Relaxed structures from a DFT study of the reaction Ga-O + H2 → Ga-H + H-O of one molecule with one Ga-O bond in amorphous InGaZnO4

They can include metastable forms, forms that only their symmetry keeps from distorting, and reference structures, such as a clean host or a free molecule. Many lattices were held, and may come from another functional. Learned potentials proposed many of the starting structures, and made any amorphous part.

A cell of the film with the gas or its products, at a minimum along the reaction's path (15 Ga, 2 H, 15 In, 60 O and 15 Zn atoms), relaxed in r2SCAN+rVV10:
107
Lattice="10.7623 0.0658 0.0979 0.0632 10.8061 0.1781 0.0955 0.1814 10.9394" pbc="T T T"
In 9.95 2.072 0.215
In 1.588 4.753 0.169
O 7.71 8.492 0.272
O 3.439 2.442 0.471
O 2.866 10.542 0.458
O 8.591 0.518 0.68
O 6.385 2.622 0.792
In 6.446 4.697 0.78
O 0.087 8.939 0.949
O 0.209 6.253 1.024
Ga 4.057 0.819 1.084
In 3.789 6.837 1.149
Ga 9.47 5.19 1.379
O 5.725 10.792 1.4
O 10.595 3.648 1.476
O 2.876 4.916 1.816
O 0.214 0.907 1.86
Zn 7.458 7.539 1.893
O 5.821 6.369 1.991
In 1.642 10.039 2.037
O 2.532 8.069 2.328
Zn 3.458 3.075 2.522
O 7.905 4.079 2.471
Ga 6.797 2.549 2.592
O 3.195 1.005 2.716
O 8.902 6.452 2.729
Zn 10.762 7.532 2.741
In 9.245 10.734 2.823
O 7.737 9.178 3.03
Zn 6.26 10.413 3.231
In 0.178 2.489 3.309
O 5.219 3.121 3.367
O 7.467 1.095 3.479
Zn 2.101 5.184 3.63
Zn 5.579 6.147 3.879
O 1.985 3.263 4.018
Ga 8.413 5.144 4.021
O 10.104 9.034 4.035
O 0.945 6.601 4.24
Zn 2.641 7.87 4.241
O 4.82 9.834 4.25
O 1.8 9.958 4.245
Ga 3.312 0.129 4.335
O 9.902 4.13 4.412
O 3.755 5.973 4.381
O 10.028 0.917 4.476
Ga 8.304 8.5 4.715
O 6.495 7.685 4.855
O 6.803 4.958 4.972
Zn 5.582 3.347 5.236
Ga 0.221 10.078 5.285
Zn 8.174 1.078 5.425
O 8.87 6.791 5.407
Ga 5.229 8.816 5.75
O 3.449 1.084 5.829
Zn 2.485 2.723 5.898
Ga 10.69 6.73 5.881
O 3.454 8.257 5.92
O 8.385 9.848 6.053
Zn 3.814 5.554 6.218
O 6.633 2.088 6.296
Zn 10.073 3.808 6.265
O 4.153 3.596 6.62
In 7.05 6.316 6.638
O 0.482 8.245 6.553
O 9.061 2.267 6.795
H 5.817 7.898 7.019
O 0.533 10.681 7.012
O 0.975 3.02 7.078
O 5.693 10.141 7.058
O 10.441 5.485 7.21
In 4.956 1.28 7.34
O 2.291 5.871 7.355
O 5.153 5.926 7.653
In 2.467 7.87 7.685
Ga 7.642 2.964 7.87
O 7.865 4.8 7.864
H 4.79 9.386 7.917
In 7.577 9.678 8.018
In 10.462 1.463 8.119
Ga 1.206 4.58 8.119
Ga 10.746 9.249 8.243
O 7.56 7.545 8.434
O 4.22 8.774 8.533
O 3.515 0.996 8.781
O 6.006 2.658 8.822
In 4.634 4.214 8.77
O 9.408 10.334 8.967
In 9.202 5.963 9.069
O 1.576 9.095 9.179
O 2.626 3.883 9.319
In 5.599 7.275 9.285
O 8.773 2.403 9.411
O 10.285 7.727 9.402
O 0.143 4.689 9.649
O 6.592 10.741 9.585
Zn 3.256 10.006 9.69
O 0.796 1.568 9.798
Ga 2.562 2.054 9.906
Zn 7.136 1.597 10.344
O 5.092 5.546 10.4
O 2.47 6.86 10.44
Ga 0.854 7.815 10.637
Zn 9.342 9.795 10.891
O 8.35 5.551 10.95
O 5.005 8.419 10.966
Ga 6.304 9.708 11.084

A cell of the film after the reaction (15 Ga, 2 H, 15 In, 60 O and 15 Zn atoms), relaxed in r2SCAN+rVV10:
107
Lattice="10.7623 0.0658 0.0979 0.0632 10.8061 0.1781 0.0955 0.1814 10.9394" pbc="T T T"
In 9.961 2.037 0.208
In 1.636 4.694 0.212
O 7.617 8.476 0.274
O 3.202 2.389 0.562
O 2.855 10.457 0.599
O 8.532 0.5 0.662
In 6.48 4.77 0.761
O 6.291 2.704 0.863
O 5.693 0.081 1.046
O 0.223 6.211 1.024
O 10.79 8.957 0.977
Ga 4.008 0.817 1.14
In 3.749 6.865 1.22
Ga 9.474 5.184 1.399
O 10.604 3.634 1.457
O 0.134 0.915 1.813
O 2.9 4.91 1.887
O 5.796 6.401 2.032
Zn 7.408 7.609 1.979
In 1.476 9.986 2.023
O 2.38 8.051 2.367
O 7.937 4.144 2.475
Ga 6.761 2.674 2.646
Zn 3.505 3.083 2.6
O 8.906 6.506 2.706
Zn 10.799 7.498 2.739
In 9.14 10.788 2.828
O 3.821 1.147 2.927
O 7.68 9.23 3.107
Zn 6.154 10.504 3.133
In 0.203 2.48 3.283
O 7.33 1.165 3.497
O 5.276 3.505 3.453
Zn 2.091 5.136 3.706
Zn 5.468 5.557 3.749
O 10.145 9.094 3.984
O 4.778 9.625 4.032
O 2.007 3.211 4.051
Ga 8.481 5.219 4.05
O 1.672 10.496 4.087
Zn 2.681 7.823 4.245
O 0.975 6.597 4.268
O 9.913 1.005 4.435
O 9.969 4.165 4.378
O 3.729 6.069 4.391
Ga 3.428 10.828 4.596
Ga 8.358 8.551 4.77
O 6.885 4.919 5.015
O 6.671 7.785 5.203
Ga 0.183 10.2 5.243
Zn 8.171 1.129 5.439
Zn 5.59 3.202 5.365
O 8.951 6.774 5.37
Ga 5.114 8.722 5.611
O 3.112 8.972 5.742
O 3.742 1.125 5.823
Zn 2.591 2.644 5.927
Ga 10.732 6.724 5.901
O 8.576 9.933 6.067
Zn 10.174 3.796 6.221
Zn 3.93 5.63 6.268
H 4.612 7.327 6.332
O 6.649 1.982 6.423
O 4.162 3.708 6.613
In 7.124 6.274 6.648
O 0.428 8.268 6.553
O 9.095 2.324 6.809
O 5.733 9.9 6.967
O 0.575 10.709 6.988
O 1.062 3.022 7.064
O 10.51 5.459 7.209
O 2.347 5.988 7.34
In 5.077 1.03 7.52
In 2.466 8.034 7.482
O 5.308 5.89 7.728
H 4.845 9.253 7.84
Ga 7.686 2.949 7.944
O 7.923 4.785 7.916
In 7.649 9.661 7.948
In 10.49 1.477 8.101
Ga 1.318 4.614 8.088
Ga 10.762 9.266 8.25
O 7.455 7.598 8.354
O 4.226 8.685 8.467
In 4.692 4.195 8.776
O 3.575 0.85 8.911
O 6.034 2.632 8.891
O 9.429 10.342 8.973
In 9.293 5.899 9.069
O 1.598 9.05 9.168
O 2.698 3.845 9.283
In 5.578 7.258 9.329
O 10.246 7.722 9.393
O 6.561 10.742 9.443
O 8.768 2.379 9.452
O 0.25 4.679 9.626
O 0.803 1.533 9.775
Zn 3.308 9.823 9.846
Ga 2.565 2.019 9.875
Zn 7.09 1.603 10.448
O 5.063 5.546 10.441
O 2.483 6.831 10.514
Ga 0.847 7.755 10.607
O 8.395 5.529 10.925
O 4.884 8.492 10.941
Zn 9.289 9.75 10.882
Ga 6.257 9.728 10.984

A cell of the film with the gas or its products, at a minimum along the reaction's path (15 Ga, 2 H, 15 In, 60 O and 15 Zn atoms), relaxed in r2SCAN+rVV10:
107
Lattice="10.9419 -0.1545 -0.3054 -0.1543 10.8275 0.1585 -0.3011 0.157 10.7519" pbc="T T T"
Zn 7.012 0.865 -0.166
In 5.292 5.352 0.106
O 7.332 9.766 0.052
H 4.766 0.244 0.202
O 0.342 3.463 0.572
O 1.654 9.242 0.591
Zn 5.538 8.529 0.691
In 10.204 1.221 0.959
O 1.589 6.067 0.974
O 8.728 7.235 1.012
O 2.88 1.641 1.181
O 4.259 6.958 1.15
O 6.235 1.667 1.393
Ga 2.762 10.534 1.424
Ga 4.64 2.639 1.462
O 9.079 3.059 1.547
Ga 8.344 9.059 1.499
O 9.919 10.007 1.476
O 4.376 9.809 1.715
O 4.793 4.434 2.123
In 0.451 8.823 2.523
O 6.735 8.862 2.46
In 0.068 4.105 2.563
In 3.015 6.01 2.601
Zn 7.711 2.427 2.68
Ga 8.836 6.542 2.777
O 1.841 10.476 3.046
In 5.685 10.769 3.006
O 0.198 2.02 3.15
O 7.75 0.557 3.347
O 4.435 1.636 3.348
In 2.301 1.763 3.277
O 7.109 6.253 3.317
O 2.095 4.174 3.376
O 10.079 5.362 3.373
O 1.949 7.661 3.378
O 9.663 8.128 3.362
Ga 5.763 4.93 3.663
Ga 6.145 7.839 3.907
O 6.829 3.469 3.997
O 4.699 6.571 4.023
Zn 2.819 9.163 4.292
O 4.768 9.343 4.456
In 5.474 2.287 5.07
O 4.558 4.209 5.119
Zn 10.357 8.842 5.112
Ga 8.219 0.394 5.184
O 9.778 10.616 5.167
In -0.166 1.905 5.297
O 2.057 1.897 5.341
O 8.779 2.231 5.346
Zn 10.297 5.631 5.319
In 2.419 4.039 5.541
O 6.954 8.206 5.548
O 6.373 0.444 5.678
O 1.453 9.508 5.68
O 0.277 4.064 5.905
Zn 4.158 6.644 5.852
O 8.392 5.367 6.028
O 10.54 7.296 6.317
Ga 5.13 9.65 6.291
Ga 8.232 3.59 6.445
O 2.385 5.994 6.396
Ga 7.401 6.801 6.648
O 4.052 0.115 6.838
In 1.95 0.386 6.948
O 6.508 3.023 6.918
O 3.852 8.213 6.95
Zn 5.221 4.449 7.116
In 1.674 7.929 7.109
O 5.695 6.271 7.232
O 8.397 0.186 7.417
O 0.27 1.589 7.409
O 3.514 3.655 7.47
Zn 6.763 1.166 7.57
Zn 0.168 3.548 7.772
O 9.216 3.306 8.037
O 5.924 9.293 7.98
Zn 2.595 5.241 8.278
O 8.108 7.3 8.306
Zn 10.118 7.25 8.343
Zn 9.687 1.271 8.389
O 1.383 9.589 8.445
Ga 4.948 7.713 8.559
Zn 4.095 2.563 8.919
In 7.818 9.411 8.875
Ga 4.039 10.655 8.854
O 2.762 1.094 9.007
O 5.55 1.147 8.998
O 1.054 6.825 9.036
O 1.317 4.085 9.187
O 3.777 6.353 9.261
O 9.789 8.931 9.387
O 3.948 9.051 9.747
O 9.589 5.634 9.822
Ga 0.343 10.091 9.87
O 8.488 1.611 10.073
Ga 7.844 6.563 10.131
O 6.101 7.382 10.124
O 0.15 1.006 10.237
Zn 1.602 2.382 10.218
In 8.662 3.706 10.15
O 6.976 4.91 10.332
Ga 0.454 5.299 10.371
O 4.145 3.589 10.516
In 2.429 7.669 10.488
H 4.091 0.937 10.584

A cell of the film after the reaction (15 Ga, 2 H, 15 In, 60 O and 15 Zn atoms), relaxed in r2SCAN+rVV10:
107
Lattice="10.9419 -0.1545 -0.3054 -0.1543 10.8275 0.1585 -0.3011 0.157 10.7519" pbc="T T T"
Zn 7.02 0.814 -0.055
O 7.381 9.733 0.076
In 5.352 5.354 0.151
O 0.321 3.502 0.554
O 1.612 9.078 0.633
Zn 5.588 8.516 0.718
In 10.2 1.179 0.988
O 1.614 6.011 1.009
O 8.76 7.205 1.042
O 2.954 1.756 1.191
O 4.301 6.96 1.201
Ga 2.878 10.557 1.197
O 6.277 1.731 1.427
Ga 4.669 2.666 1.457
Ga 8.388 9.022 1.537
O 4.568 9.998 1.517
O 9.946 9.983 1.517
O 9.127 3.028 1.58
O 4.842 4.449 2.155
In 0.524 8.791 2.501
O 6.784 8.874 2.499
In 0.128 4.089 2.576
In 3.053 5.993 2.638
Zn 7.746 2.454 2.729
In 5.858 -0.021 2.845
Ga 8.886 6.522 2.811
O 1.99 10.444 2.892
O 0.258 1.988 3.137
In 2.363 1.684 3.267
O 7.727 0.602 3.44
O 4.486 1.641 3.404
O 2.132 4.172 3.394
O 10.104 5.318 3.401
O 7.167 6.284 3.405
O 1.983 7.625 3.437
O 9.734 8.102 3.367
Ga 5.807 4.957 3.693
Ga 6.172 7.869 3.934
O 6.891 3.516 4.047
O 4.742 6.597 4.038
Zn 2.838 9.175 4.261
O 4.779 9.377 4.438
In 5.536 2.315 5.086
O 4.6 4.24 5.132
Zn 10.397 8.853 5.099
O 9.753 10.603 5.18
Ga 8.209 0.406 5.275
In -0.173 1.894 5.265
O 2.075 1.882 5.327
Zn 10.364 5.627 5.342
O 8.786 2.239 5.392
In 2.446 4.026 5.544
O 6.901 8.263 5.62
O 1.491 9.538 5.674
O 6.353 0.464 5.778
Zn 4.143 6.636 5.84
O 0.307 4.042 5.914
O 8.44 5.382 6.076
O 10.584 7.315 6.321
Ga 5.156 9.641 6.279
O 2.382 6.011 6.404
Ga 8.269 3.6 6.499
Ga 7.431 6.815 6.648
In 1.965 0.421 6.934
O 4.052 0.086 6.974
O 6.533 3.037 6.985
O 3.903 8.203 6.954
Zn 5.242 4.467 7.127
In 1.712 7.981 7.147
O 5.731 6.279 7.243
O 0.205 1.546 7.358
O 8.358 0.214 7.465
O 3.55 3.669 7.455
Zn 6.737 1.218 7.687
Zn 0.206 3.476 7.777
O 9.246 3.29 8.081
O 5.892 9.342 8.063
Zn 2.606 5.235 8.261
O 8.106 7.335 8.305
Zn 10.123 7.262 8.315
Zn 9.719 1.244 8.425
O 1.452 9.686 8.491
Ga 4.983 7.598 8.567
O 2.48 1.612 8.827
Zn 4.154 2.595 8.94
In 7.845 9.418 8.901
Ga 4.359 10.394 8.856
O 1.074 6.901 9.052
O 5.477 1.1 9.156
O 1.276 4.184 9.169
O 3.809 6.27 9.288
H 2.588 0.826 9.421
O 9.807 8.931 9.367
O 3.99 8.867 9.749
O 9.591 5.662 9.786
Ga 0.368 10.044 9.941
O 8.483 1.582 10.095
Ga 7.886 6.555 10.146
O 6.146 7.354 10.141
In 8.695 3.685 10.177
O 0.192 0.982 10.299
Zn 1.516 2.579 10.38
O 7.033 4.9 10.379
Ga 0.44 5.373 10.354
H 2.903 10.823 10.356
O 4.228 3.622 10.516
In 2.458 7.601 10.538

A cell of the film after the gas was taken out (15 Ga, 15 In, 60 O and 15 Zn atoms), relaxed in r2SCAN+rVV10:
105
Lattice="10.9419 -0.1545 -0.3054 -0.1543 10.8275 0.1585 -0.3011 0.157 10.7519" pbc="T T T"
Zn 6.935 0.804 -0.072
O 7.377 9.742 0.039
In 5.319 5.404 0.122
O 1.672 9.234 0.483
O 0.29 3.506 0.571
Zn 5.554 8.577 0.641
O 1.615 6.034 0.944
In 10.135 1.21 0.966
O 8.736 7.223 0.982
Ga 2.878 10.733 0.993
O 2.912 1.866 1.242
O 4.271 7.017 1.16
O 4.581 10.186 1.299
O 6.262 1.781 1.427
Ga 4.653 2.719 1.481
Ga 8.364 9.03 1.506
O 9.923 10.014 1.464
O 9.086 3.05 1.596
O 4.808 4.497 2.158
In 0.544 8.877 2.392
O 6.722 8.901 2.448
In 0.099 4.079 2.588
In 3.038 5.994 2.586
Zn 7.715 2.449 2.747
Ga 8.876 6.531 2.745
In 5.803 -0.007 2.803
O 2.041 10.457 2.776
O 0.212 1.974 3.14
In 2.325 1.653 3.254
O 7.145 6.282 3.298
O 1.953 7.644 3.31
O 9.715 8.133 3.258
O 4.463 1.661 3.408
O 2.099 4.199 3.397
O 10.075 5.332 3.383
O 7.678 0.593 3.464
Ga 5.793 4.98 3.691
Ga 6.19 7.869 3.907
O 4.734 6.606 4.027
O 6.854 3.532 4.056
Zn 2.863 9.14 4.136
O 4.775 9.394 4.432
In 10.729 1.752 4.974
Zn 10.325 8.818 5.008
In 5.511 2.329 5.099
O 4.562 4.244 5.195
O 9.749 10.598 5.226
Ga 8.171 0.383 5.299
O 2.029 1.855 5.294
Zn 10.284 5.592 5.325
O 8.756 2.225 5.405
In 2.428 3.985 5.536
O 7.029 8.19 5.528
O 1.455 9.441 5.525
O 6.286 0.472 5.783
O 0.283 4.024 5.909
Zn 4.182 6.576 5.851
O 8.409 5.343 6.078
O 10.554 7.294 6.259
Ga 5.026 9.706 6.313
O 2.418 5.92 6.438
Ga 8.231 3.577 6.524
Ga 7.4 6.785 6.643
In 1.86 0.255 6.729
O 3.839 8.199 6.881
O 3.935 0.132 6.985
O 6.509 3.023 7.006
In 1.679 7.878 7.048
Zn 5.171 4.393 7.24
O 5.697 6.23 7.239
O 8.328 0.241 7.43
O 0.32 1.534 7.417
O 3.495 3.471 7.542
Zn 6.653 1.168 7.684
Zn 0.203 3.49 7.774
O 5.906 9.264 7.941
O 9.259 3.28 8.078
Zn 2.638 5.147 8.297
O 8.117 7.315 8.289
Zn 10.121 7.309 8.291
O 1.41 9.606 8.349
Zn 9.667 1.267 8.408
Ga 4.95 7.674 8.52
In 7.8 9.415 8.848
O 1.028 6.834 9.006
Ga 3.951 10.575 8.968
O 5.438 1.068 9.127
Zn 3.971 2.44 9.103
O 1.306 4.083 9.205
O 3.783 6.308 9.244
O 9.812 9.018 9.272
O 2.814 0.796 9.724
O 3.932 8.919 9.69
O 9.565 5.635 9.797
Ga 0.39 10.151 9.792
O 8.408 1.614 10.097
Ga 7.85 6.565 10.104
O 6.111 7.385 10.096
O 0.117 1.049 10.235
In 8.643 3.699 10.185
O 6.981 4.92 10.341
Ga 0.419 5.344 10.332
Zn 1.479 2.519 10.418
O 4.185 3.658 10.524
In 2.419 7.63 10.474

A cell of the film after the reaction (15 Ga, 2 H, 15 In, 60 O and 15 Zn atoms), relaxed in r2SCAN+rVV10:
107
Lattice="10.7623 0.0658 0.0979 0.0632 10.8061 0.1781 0.0955 0.1814 10.9394" pbc="T T T"
In 10.051 1.975 0.215
In 1.629 4.64 0.203
O 7.767 8.432 0.384
H 3.724 9.368 0.446
O 3.127 10.188 0.403
O 8.603 0.462 0.703
O 2.259 2.634 0.663
In 6.482 4.689 0.664
O 6.343 2.607 0.81
Ga 4.217 0.809 0.912
O 0.257 6.164 1.043
O 0.124 8.869 0.957
In 3.792 6.8 1.161
Ga 9.463 5.173 1.391
O 10.396 3.565 1.528
O 5.788 10.672 1.516
O 0.204 0.806 1.864
O 2.961 4.967 1.852
O 5.82 6.302 1.957
Zn 7.4 7.512 2.023
In 1.653 10.029 2.026
O 2.579 8.12 2.313
Zn 3.297 3.014 2.419
O 3.319 0.961 2.527
O 7.783 4.131 2.497
Ga 6.76 2.567 2.611
O 8.917 6.44 2.714
Zn 10.723 7.517 2.765
In 9.173 10.686 2.861
O 7.644 9.098 3.22
In 0.137 2.465 3.266
O 5.15 3.272 3.333
Zn 6.176 10.351 3.379
O 7.369 1.092 3.515
Zn 2.07 5.171 3.626
Zn 5.374 5.361 3.575
O 1.957 3.223 3.982
Ga 8.402 5.176 4.037
O 10.093 9.047 4.023
O 0.944 6.604 4.229
Zn 2.737 7.885 4.209
O 1.784 10.081 4.242
Ga 3.316 0.207 4.252
O 3.741 6.001 4.266
O 4.698 9.747 4.328
O 9.875 4.121 4.385
O 9.977 0.947 4.461
Ga 8.278 8.54 4.913
O 6.774 4.978 4.962
Zn 5.557 3.268 5.261
Ga 0.17 10.083 5.298
O 8.879 6.769 5.386
Zn 8.172 1.098 5.452
O 6.532 7.943 5.527
O 3.683 1.248 5.666
Zn 2.547 2.769 5.894
Ga 10.722 6.695 5.896
O 3.423 8.105 5.972
Ga 5.055 8.959 6.008
Zn 3.813 5.749 6.121
Zn 10.143 3.754 6.202
O 8.669 9.919 6.154
O 6.676 2.143 6.326
O 4.168 3.765 6.541
O 0.47 8.217 6.563
In 7.063 6.275 6.664
O 9.087 2.283 6.828
O 5.944 10.285 6.922
O 1.013 2.991 7.043
O 0.615 10.664 7.01
O 10.373 5.425 7.202
O 2.173 5.857 7.181
In 5.029 1.24 7.388
O 5.112 6.139 7.562
In 2.498 7.754 7.824
Ga 7.676 2.956 7.917
O 7.754 4.808 7.991
In 7.621 9.705 8.037
In 10.482 1.419 8.091
Ga 1.235 4.555 8.085
Ga 10.758 9.215 8.224
O 7.444 7.619 8.405
O 4.22 8.792 8.401
O 3.366 1.146 8.615
In 4.734 4.323 8.594
O 5.994 2.665 8.82
O 9.448 10.299 9.003
In 9.248 5.896 9.067
O 2.755 3.95 9.183
O 1.545 9.074 9.212
In 5.508 7.412 9.273
Zn 3.149 10.161 9.284
O 8.78 2.375 9.448
O 10.293 7.668 9.402
O 0.2 4.606 9.63
O 6.602 10.732 9.645
O 0.82 1.414 9.736
Ga 2.501 2.208 9.849
O 5.143 5.577 10.297
Zn 7.188 1.577 10.393
O 2.482 6.801 10.408
H 4.478 1.925 10.639
Ga 0.858 7.734 10.654
O 8.396 5.527 10.927
Zn 9.39 9.736 10.915
O 4.982 8.482 11.055
Ga 6.41 9.681 11.151
